Relaxed structures from a DFT study of a regular In-O bond near the interface of amorphous Al2O3 on amorphous InGaZnO4

They can include metastable forms and reference structures, such as a clean host or a free molecule. Learned potentials proposed many of the starting structures, and made any amorphous part.

A reaction's end (Al52FGa20HIn20O158Zn20), relaxed in HSE06 under constraints:
272
Lattice="11 0 0 0 11 0 0 0 25.6374" pbc="T T T"
O 7.636 9.492 0.118
O 0.285 9.873 0.182
Ga 8.307 3.724 0.286
In 2.592 3.943 0.501
O 5.675 7.181 0.567
Zn 6.888 0.199 0.666
Zn 3.522 0.547 0.669
In 9.462 9.009 0.921
O 9.004 5.302 1.025
Ga 5.689 5.309 1.057
In 10.986 6.101 1.129
In 3.598 7.529 1.074
O 1.416 7.696 1.085
O 5.809 3.196 1.168
O 3.837 5.398 1.3
O 9.043 2.67 1.635
Zn 10.965 2.847 1.63
O 3.325 9.823 1.607
O 0.259 0.891 1.7
O 3.013 2.192 1.655
Zn 1.445 9.623 1.809
O 0.916 4.443 2.176
O 5.831 0.272 2.372
O 9.755 7.488 2.442
O 8.723 10.386 2.532
Ga 5.796 2.107 2.579
F 7.277 8.458 2.632
H 7.915 9.244 2.704
O 6.394 5.566 2.823
Zn 8.423 5.788 2.854
Ga 10.285 0.215 3.094
O 4.333 7.737 3.091
Ga 2.832 2.037 3.464
Zn 8.844 2.868 3.544
O 0.391 9.702 3.472
In 4.215 9.9 3.512
O 1.122 6.706 3.691
O 7.135 2.081 3.848
O 4.59 2.679 3.892
Ga 10.777 7.931 3.922
Zn 5.017 4.73 3.958
Ga 1.362 4.867 3.959
O 2.856 0.371 4.172
O 9.268 4.589 4.243
Zn 2.937 7.098 4.297
In 6.05 7.462 4.319
In 7.26 10.986 4.296
O 1.588 3.003 4.359
O 10.05 1.413 4.461
O 3.218 5.154 4.563
O 5.847 9.53 4.708
Zn 1.549 10.177 5.041
O 7.866 6.958 5.093
O 2.911 8.831 5.128
Ga 5.684 2.487 5.535
O 6.15 4.278 5.532
O 8.697 10.094 5.532
Zn 0.134 2.982 5.702
O 10.608 8.114 5.706
O 0.863 4.938 5.889
In 8.237 5.056 5.952
O 6.634 1.036 6.071
O 5.005 6.867 6.103
In 2.786 4.089 6.41
In 9.749 0.559 6.501
O 4.127 2.373 6.606
In 8.668 8.257 6.623
Zn 0.284 6.575 6.724
O 0.788 10.757 6.737
In 3.879 8.365 6.916
O 9.734 2.616 7.028
Zn 2.739 0.976 7.117
O 1.494 2.57 7.206
O 4.144 10.446 7.314
Zn 5.622 5.444 7.374
O 9.409 6.327 7.39
O 1.719 7.733 7.618
In 6.359 10.852 7.715
O 7.43 4.455 7.777
O 7.058 8.854 7.847
Ga 0.813 9.341 7.944
O 3.99 4.534 8.038
O 8.441 0.445 8.181
In 8.074 2.577 8.503
Ga 4.403 2.748 8.587
O 10.119 9.068 8.649
O 6.071 1.926 8.703
In 0.238 3.039 8.831
Zn 8.553 5.525 9.016
O 4.191 8.36 9.017
O 3.32 1.201 9.126
Ga 3.872 10.251 9.208
O 5.914 6.14 9.27
O 1.967 9.8 9.368
O 10.959 1.116 9.568
O 9.428 3.799 9.635
Zn 2.257 7.608 9.569
In 6.282 8.162 9.663
O 5.678 10.413 9.814
O 1.658 3.924 10.029
In 9.361 10.949 10.019
Zn 1.663 0.545 10.157
O 8.326 7.065 10.235
Ga 9.98 7.918 10.155
O 4.501 3.461 10.397
Ga 4.692 5.317 10.354
O 0.485 6.946 10.405
Zn 6.13 1.273 10.588
O 8.081 1.514 10.615
O 3.218 6.45 10.764
Ga 2.852 3.052 11.211
O 9.747 9.383 11.321
In 1.181 5.352 11.62
O 2.179 1.439 11.735
In 9.192 2.855 11.743
O 3.382 9.369 11.868
O 5.441 5.944 12.023
Zn 7.541 6.275 11.975
Ga 4.223 7.529 11.99
O 5.893 8.496 11.955
O 5.242 1.23 12.265
O 10.942 3.705 12.263
O 8.114 4.523 12.407
Zn 4.991 10.341 12.424
O 2.826 4.291 12.534
O 10.132 1.096 12.804
Ga 0.953 1.272 13.083
Ga 9.794 8.938 13.121
O 8.297 7.759 13.218
Zn 4.357 4.915 13.436
O 0.544 8.279 13.444
Ga 2.287 9.112 13.351
O 3.271 7.354 13.525
Ga 5.934 2.048 13.716
O 0.581 5.621 13.663
O 7.784 2.188 13.798
Ga 6.687 8.437 13.771
O 1.542 10.753 13.934
O 5.874 3.853 14.035
Al 0.059 4 14.048
Al 7.76 4.06 14.07
O 6.244 10.184 14.082
O 1.023 2.552 14.348
O 9.49 9.935 14.613
Al 0.649 6.984 14.675
In 9.303 1.064 14.799
O 9.453 3.816 14.849
O 7.481 5.576 15.049
O 3.116 9.226 15.123
O 5.749 7.601 15.225
Al 3.653 7.503 15.338
O 5.32 1.449 15.393
O 4.136 5.696 15.361
O 10.205 7.235 15.632
Al 1.956 10.436 15.674
Al 6.186 10.927 15.682
Al 5.839 5.673 15.826
O 1.984 6.771 15.76
O 3.084 3.404 15.858
Al 1.416 2.528 16.098
O 0.681 4.268 16.144
Al 2.464 5.049 16.106
Al 8.64 6.49 16.074
Al 9.835 8.972 16.075
O 7.824 0.31 16.227
O 2.251 1 16.323
Al 4.602 2.756 16.434
O 8.191 8.245 16.374
O 0.475 9.658 16.383
O 10.538 1.871 16.457
Al 9.839 3.573 16.667
O 5.756 4.092 16.787
O 5.537 9.744 16.802
Al 6.513 8.208 16.934
O 8.085 2.799 17.244
O 8.935 5.134 17.205
O 3.971 7.66 17.302
O 6.666 6.381 17.363
Al 7.293 4.31 17.624
O 2.733 10.157 17.7
Al 7.901 1.147 17.779
O 4.298 1.926 17.945
O 2.538 5.211 17.876
Al 4.196 9.306 17.851
O 1.543 2.571 18.076
Al 0.991 9.573 18.092
Al 2.637 1.048 18.155
Al 2.744 6.875 18.343
O 10.323 3.503 18.5
Al 10.892 1.784 18.645
Al 1.148 4.304 18.617
O 1.381 7.941 18.575
O 10.193 9.082 18.559
O 6.489 0.528 18.654
O 9.331 0.804 18.749
O 6.736 8.482 18.716
O 0.872 0.198 18.831
O 0.115 5.743 18.879
Al 7.207 6.771 19.145
Al 9.461 5.038 19.206
O 7.467 4.731 19.332
O 8.943 6.823 19.333
Al 10.696 7.427 19.274
Al 5.119 1.495 19.48
O 4.557 9.34 19.632
Al 9.486 10.295 19.647
Al 6.384 9.956 19.792
O 3.342 0.869 19.895
O 3.471 6.736 19.954
O 1.864 4.248 20.341
O 0.452 1.904 20.448
O 5.957 6.375 20.351
O 5.988 2.791 20.455
O 8 10.167 20.499
Al 0.976 0.19 20.714
Al 4.86 7.755 20.74
Al 6.159 4.612 20.787
O 2.061 9.746 20.838
O 5.574 0.341 20.887
O 9.781 4.681 20.929
O 0.113 7.452 20.999
Al 3.753 10.445 20.951
Al 2.958 5.462 21.052
O 10.447 10.36 21.076
O 6.214 8.776 21.448
Al 1.302 2.993 21.465
O 4.376 4.546 21.63
Al 6.6 1.655 21.807
Al 0.073 5.751 21.791
Al 1.672 8.156 21.752
O 3.626 8.264 21.992
O 1.839 6.273 22.148
Al 7.601 9.614 22.126
O 8.26 2.331 22.233
O 7.193 4.834 22.3
Al 8.881 4.182 22.379
O 0.998 0.452 22.529
O 2.687 2.442 22.496
O 0.446 3.961 22.632
O 3.864 10.929 22.758
Al 4.142 3.346 22.91
Al 10.616 10.218 22.856
O 7.012 0.106 23.002
O 9.069 9.05 22.965
O 5.6 2.361 23.128
O 9.788 5.903 23.058
O 0.786 8.843 23.248
Al 2.462 0.842 23.302
O 5.053 6.45 23.532
Al 4.177 7.918 23.612
Al 6.586 5.745 23.703
Al 9.293 7.429 23.712
Al 5.36 10.847 23.716
Al 8.678 1.69 23.847
O 9.98 0.502 24.162
O 9.31 3.516 24.184
O 7.604 7.141 24.183
O 5.392 9.136 24.217
Al 0.098 3.896 24.321
O 4.056 3.459 24.677
O 2.869 8.051 24.75
O 2.125 0.533 24.961
Al 5.711 2.633 25.023
Al 1.085 8.364 24.969
O 6.68 4.594 25.098
O 5.19 0.791 25.23
O 7.498 1.946 25.171
O 1.021 5.092 25.203
O 10.313 7.611 25.158
Al 6.582 8.222 25.163
O 0.538 2.54 25.344
Al 0.404 0.719 25.473

A reaction's end (Al52FGa20HIn20O158Zn20), relaxed in HSE06:
272
Lattice="11 0 0 0 11 0 0 0 25.6374" pbc="T T T"
O 7.562 9.392 0.153
O 0.233 9.894 0.227
Ga 8.307 3.649 0.277
In 2.604 3.942 0.495
O 5.678 7.215 0.646
Zn 3.447 0.556 0.696
Zn 6.422 10.705 0.839
Ga 5.692 5.312 1.042
In 9.369 9.031 1.022
O 9.015 5.184 1.093
In 10.955 6.098 1.086
In 3.563 7.515 1.083
O 1.389 7.685 1.081
O 5.85 3.159 1.188
O 3.844 5.394 1.274
O 9.125 2.513 1.582
Zn 0.023 2.884 1.618
O 3.3 9.819 1.61
H 8.889 0.768 1.746
O 0.517 0.957 1.737
O 3.094 2.218 1.678
Zn 1.428 9.59 1.806
O 0.931 4.486 2.167
O 8.97 10.886 2.212
O 9.744 7.484 2.436
O 5.622 0.176 2.501
Ga 5.776 2.049 2.579
O 6.392 5.559 2.805
Zn 8.463 5.745 2.923
F 7.343 8.915 2.913
O 4.273 7.74 3.091
Ga 10.565 0.32 3.154
Ga 2.83 2.016 3.482
Zn 8.848 2.788 3.514
O 0.399 9.68 3.494
In 4.094 9.862 3.575
O 7.227 1.851 3.67
O 1.183 6.736 3.727
O 4.612 2.619 3.918
Ga 10.781 7.893 3.915
Zn 5.044 4.727 4.017
Ga 1.383 4.889 3.956
In 6.158 7.461 4.017
O 2.75 0.35 4.21
In 7.192 10.793 4.217
O 1.605 3.027 4.345
O 9.297 4.471 4.251
O 10.165 1.444 4.518
Zn 2.999 7.078 4.471
O 3.236 5.135 4.594
O 7.944 6.865 4.878
O 5.701 9.427 4.876
Zn 1.537 10.057 5.165
O 2.974 8.81 5.272
O 8.709 10.086 5.435
O 6.238 4.15 5.457
Ga 5.641 2.418 5.562
Zn 0.111 2.999 5.684
O 10.56 8.1 5.682
O 0.83 4.942 5.879
In 8.21 4.996 5.921
O 5.186 6.765 5.917
O 6.648 0.989 5.987
In 2.751 4.108 6.438
In 8.571 8.218 6.448
In 9.724 0.548 6.487
O 4.11 2.398 6.627
Zn 0.178 6.548 6.747
In 4.604 8.589 6.662
O 0.735 10.728 6.789
Zn 2.713 1.002 7.133
O 9.72 2.611 7.051
O 1.47 2.581 7.206
O 9.262 6.355 7.334
O 4.239 10.584 7.278
Zn 5.625 5.457 7.351
O 6.893 8.836 7.647
O 1.446 7.643 7.718
In 6.401 10.956 7.739
O 7.391 4.439 7.762
O 4.003 4.561 8.03
Ga 0.778 9.318 8.021
O 8.45 0.441 8.18
In 8.095 2.6 8.525
Ga 4.402 2.766 8.598
O 6.084 1.948 8.712
In 0.222 3.057 8.842
O 4.252 8.353 8.789
O 10.088 9.157 8.786
Zn 8.457 5.573 9.005
O 3.333 1.226 9.117
Ga 3.88 10.213 9.111
O 5.969 6.146 9.256
O 2.022 9.824 9.345
Zn 2.366 7.473 9.374
O 10.979 1.161 9.646
O 9.411 3.855 9.642
In 6.288 8.185 9.624
O 5.692 10.384 9.785
O 1.643 3.97 10.02
In 9.405 10.943 10.039
Zn 1.71 0.555 10.16
O 8.296 7.128 10.236
Ga 9.987 7.943 10.236
O 4.501 3.488 10.398
Ga 4.74 5.335 10.354
O 0.466 6.947 10.469
Zn 6.142 1.253 10.593
O 8.095 1.513 10.604
O 3.296 6.508 10.7
Ga 2.834 3.103 11.2
O 9.733 9.403 11.407
In 1.124 5.371 11.64
O 2.189 1.484 11.739
In 9.187 2.86 11.749
O 3.388 9.377 11.882
O 5.461 5.955 12.026
Zn 7.548 6.298 11.985
Ga 4.231 7.553 11.985
O 5.9 8.51 11.961
O 5.254 1.23 12.262
O 10.94 3.697 12.28
O 8.123 4.539 12.419
Zn 4.98 10.348 12.448
O 2.81 4.358 12.511
O 10.125 1.108 12.828
Ga 0.951 1.291 13.075
Ga 9.791 8.949 13.19
O 8.299 7.753 13.263
Ga 2.279 9.102 13.346
Zn 4.351 4.944 13.429
O 3.279 7.344 13.52
O 0.543 8.281 13.487
Ga 5.929 2.06 13.716
O 0.545 5.624 13.699
O 7.778 2.197 13.799
Ga 6.682 8.44 13.777
O 1.546 10.761 13.912
O 5.865 3.866 14.034
Al 0.048 3.995 14.065
Al 7.758 4.065 14.076
O 6.242 10.186 14.092
O 1.021 2.554 14.361
Al 0.638 6.987 14.712
O 9.495 9.938 14.686
In 9.298 1.068 14.813
O 9.447 3.804 14.869
O 7.483 5.571 15.069
O 3.117 9.228 15.117
O 5.743 7.597 15.233
Al 3.655 7.504 15.335
O 5.311 1.452 15.389
O 4.133 5.695 15.367
Al 1.955 10.444 15.645
O 10.212 7.243 15.693
Al 6.18 10.932 15.687
Al 5.836 5.665 15.828
O 1.991 6.772 15.77
O 3.081 3.403 15.863
Al 1.418 2.526 16.108
Al 2.468 5.05 16.11
Al 8.639 6.495 16.09
O 7.81 0.331 16.235
O 0.68 4.266 16.17
Al 9.84 8.976 16.165
O 2.254 0.995 16.324
Al 4.599 2.755 16.435
O 8.179 8.241 16.398
O 0.506 9.655 16.383
O 10.541 1.87 16.483
Al 9.838 3.574 16.683
O 5.754 4.086 16.79
O 5.54 9.746 16.81
Al 6.5 8.198 16.939
O 8.936 5.138 17.222
O 8.085 2.809 17.265
O 3.975 7.664 17.309
O 6.656 6.368 17.377
Al 7.288 4.321 17.631
O 2.752 10.168 17.726
Al 7.894 1.156 17.789
O 4.3 1.925 17.947
O 2.545 5.213 17.879
Al 4.205 9.307 17.86
O 1.549 2.564 18.081
Al 1.021 9.576 18.083
Al 2.644 1.046 18.156
Al 2.75 6.875 18.349
O 10.328 3.503 18.513
O 10.177 9.077 18.497
Al 10.89 1.78 18.634
Al 1.156 4.301 18.614
O 1.385 7.944 18.585
O 6.486 0.531 18.664
O 9.326 0.801 18.749
O 6.716 8.471 18.726
O 0.862 0.188 18.834
O 0.124 5.74 18.896
Al 9.464 5.038 19.21
Al 7.204 6.767 19.155
O 7.461 4.732 19.345
O 8.944 6.825 19.332
Al 10.697 7.426 19.265
Al 5.112 1.495 19.485
O 4.555 9.341 19.644
Al 9.488 10.283 19.626
Al 6.382 9.954 19.794
O 3.345 0.873 19.902
O 3.487 6.727 19.956
O 1.9 4.238 20.33
O 0.452 1.902 20.445
O 5.965 6.376 20.379
O 5.967 2.796 20.468
O 8.004 10.146 20.485
Al 0.965 0.187 20.71
Al 4.862 7.759 20.745
Al 6.162 4.611 20.794
O 2.058 9.748 20.844
O 5.581 0.338 20.892
O 9.774 4.69 20.937
O 0.103 7.469 20.992
Al 3.749 10.444 20.951
Al 2.966 5.461 21.063
O 10.442 10.343 21.063
Al 1.316 2.993 21.448
O 6.21 8.781 21.462
O 4.385 4.562 21.691
Al 6.608 1.648 21.796
Al 0.072 5.763 21.788
Al 1.657 8.161 21.755
O 3.619 8.26 21.993
O 1.835 6.287 22.135
Al 7.606 9.614 22.12
O 8.259 2.337 22.207
O 7.181 4.814 22.316
Al 8.882 4.179 22.384
O 0.984 0.445 22.522
O 2.685 2.425 22.493
O 0.484 3.983 22.61
O 3.86 10.917 22.757
Al 4.146 3.304 22.919
Al 10.6 10.224 22.854
O 7.046 0.112 22.997
O 9.064 9.059 22.971
O 5.559 2.25 23.136
O 9.809 5.924 23.063
Al 2.452 0.824 23.286
O 0.759 8.842 23.261
O 5.09 6.547 23.634
Al 4.149 7.982 23.626
Al 6.58 5.732 23.705
Al 9.303 7.443 23.722
Al 5.377 10.907 23.695
Al 8.673 1.69 23.822
O 9.35 3.528 24.148
O 9.984 0.516 24.161
O 7.618 7.114 24.161
O 5.382 9.185 24.229
Al 0.123 3.896 24.294
O 4.079 3.426 24.686
O 2.841 8.092 24.764
O 2.122 0.505 24.942
Al 1.043 8.392 24.992
O 7.5 2.067 25.089
Al 5.732 2.598 25.057
O 6.662 4.632 25.123
Al 6.531 8.139 25.099
O 1.03 5.093 25.189
O 10.268 7.638 25.2
O 5.199 0.751 25.287
O 0.572 2.544 25.328
Al 0.422 0.723 25.483
